Relaxed structures: P63/mmc MoSe2(0001) on P4/nmm TmOI(001)

5 cells of MoSe2(0001) on 3 of TmOI(001), with [1-100] along [110]; the film is strained by −1.2% and −5.0% in the plane and +1.9% along its normal. The learned potential PET-MAD placed the film on the substrate, for up to three pairs of terminations. DFT then relaxed up to 6 Å on each side of the interface, with the rest of the substrate held and the rest of the film rigid, and the same atoms of each slab alone.

The interface (12 I, 20 Mo, 12 O, 40 Se and 12 Tm atoms), relaxed in r2SCAN+rVV10:
96
Lattice="3.8527 3.8527 0 -7.7054 3.8527 0 0 0 56" pbc="T T F"
I -5.78 3.851 6.878
I -1.927 3.851 6.878
I 1.925 3.851 6.878
Tm 0.001 1.924 8.798
Tm -3.852 5.777 8.798
Tm 0.001 5.777 8.798
O -1.926 1.925 9.913
O -3.851 3.851 9.913
O 0.001 3.851 9.913
O -5.778 5.777 9.913
O -1.926 5.777 9.913
O -3.851 7.704 9.913
Tm -5.779 3.853 11.025
Tm -1.926 3.853 11.025
Tm 1.926 3.853 11.025
I -3.853 1.926 12.918
I 0 1.926 12.918
I -3.853 5.779 12.918
I -5.779 3.853 16.155
I -1.926 3.853 16.155
I 1.926 3.853 16.155
Tm -3.852 1.928 18.053
Tm 0.001 1.928 18.053
Tm -3.852 5.78 18.053
O 0.001 0.001 19.11
O -1.925 1.928 19.111
O 1.927 1.928 19.113
O -3.852 3.854 19.112
O 0.001 3.854 19.112
O -1.925 5.78 19.111
Tm -5.779 3.853 20.169
Tm -1.925 3.855 20.17
Tm 1.928 3.855 20.17
I -3.852 1.929 22.065
I -0.002 1.923 22.065
I -3.843 5.787 22.065
Se -0.038 0.05 25.741
Se -2.345 2.362 25.744
Se 0.736 3.137 25.745
Se -4.664 4.669 25.741
Se -1.581 5.441 25.741
Mo 1.257 1.345 27.434
Mo -4.137 2.884 27.433
Mo -1.054 3.658 27.437
Mo 2.03 4.428 27.437
Mo -3.368 5.967 27.433
Se -0.036 0.048 29.127
Se -2.35 2.362 29.128
Se 0.734 3.132 29.128
Se -4.661 4.672 29.125
Se -1.58 5.444 29.126
Se -0.634 1.766 32.503
Se 2.448 2.536 32.503
Se -6.028 3.307 32.503
Se -2.946 4.077 32.503
Se 0.136 4.848 32.503
Mo 1.155 1.243 34.196
Mo -4.239 2.784 34.196
Mo -1.157 3.554 34.196
Mo 1.925 4.325 34.196
Mo -3.468 5.866 34.196
Se -0.634 1.766 35.89
Se 2.448 2.536 35.89
Se -6.028 3.307 35.89
Se -2.946 4.077 35.89
Se 0.136 4.848 35.89
Se 1.164 1.25 39.188
Se -4.23 2.791 39.188
Se -1.148 3.561 39.188
Se 1.934 4.332 39.188
Se -3.46 5.873 39.188
Mo -0.625 1.773 40.879
Mo 2.457 2.544 40.879
Mo -6.019 3.314 40.879
Mo -2.937 4.085 40.879
Mo 0.146 4.856 40.879
Se 1.165 1.25 42.572
Se -4.229 2.791 42.572
Se -1.146 3.561 42.572
Se 1.936 4.332 42.572
Se -3.458 5.873 42.572
Se -0.651 1.747 45.876
Se 2.431 2.518 45.876
Se -6.045 3.288 45.876
Se -2.963 4.059 45.876
Se 0.119 4.83 45.876
Mo 1.137 1.223 47.56
Mo -4.257 2.764 47.56
Mo -1.175 3.535 47.56
Mo 1.907 4.306 47.56
Mo -3.486 5.847 47.56
Se -0.65 1.747 49.251
Se 2.432 2.518 49.251
Se -6.044 3.288 49.251
Se -2.961 4.059 49.251
Se 0.121 4.829 49.251

The strained slab of P63/mmc MoSe2(0001) alone (20 Mo and 40 Se atoms), relaxed in r2SCAN+rVV10:
60
Lattice="3.8527 3.8527 0 -7.7054 3.8527 0 0 0 38.4" pbc="T T F"
Se -0.049 0.058 7.467
Se -2.361 2.37 7.467
Se 0.721 3.141 7.468
Se -4.673 4.682 7.467
Se -1.59 5.452 7.467
Mo 1.246 1.354 9.158
Mo -4.148 2.895 9.158
Mo -1.066 3.665 9.158
Mo 2.017 4.436 9.158
Mo -3.377 5.977 9.158
Se -0.049 0.059 10.847
Se -2.361 2.37 10.847
Se 0.722 3.141 10.847
Se -4.672 4.682 10.847
Se -1.59 5.452 10.847
Se -0.623 1.794 14.125
Se 2.459 2.564 14.125
Se -6.017 3.335 14.125
Se -2.934 4.106 14.125
Se 0.148 4.876 14.125
Mo 1.166 1.271 15.818
Mo -4.228 2.812 15.818
Mo -1.146 3.583 15.818
Mo 1.937 4.353 15.818
Mo -3.457 5.894 15.818
Se -0.623 1.794 17.511
Se 2.459 2.565 17.511
Se -6.017 3.335 17.511
Se -2.934 4.106 17.511
Se 0.148 4.876 17.511
Se 1.175 1.278 20.809
Se -4.219 2.819 20.809
Se -1.137 3.59 20.809
Se 1.945 4.36 20.809
Se -3.449 5.901 20.809
Mo -0.614 1.802 22.501
Mo 2.469 2.572 22.501
Mo -6.008 3.343 22.501
Mo -2.925 4.113 22.501
Mo 0.157 4.884 22.501
Se 1.176 1.278 24.194
Se -4.218 2.819 24.194
Se -1.135 3.59 24.194
Se 1.947 4.36 24.194
Se -3.447 5.901 24.194
Se -0.64 1.776 27.498
Se 2.442 2.546 27.498
Se -6.034 3.317 27.498
Se -2.951 4.087 27.498
Se 0.131 4.858 27.498
Mo 1.148 1.252 29.182
Mo -4.246 2.793 29.182
Mo -1.164 3.563 29.182
Mo 1.919 4.334 29.182
Mo -3.475 5.875 29.182
Se -0.639 1.776 30.872
Se 2.443 2.546 30.872
Se -6.032 3.317 30.872
Se -2.95 4.087 30.872
Se 0.132 4.858 30.872
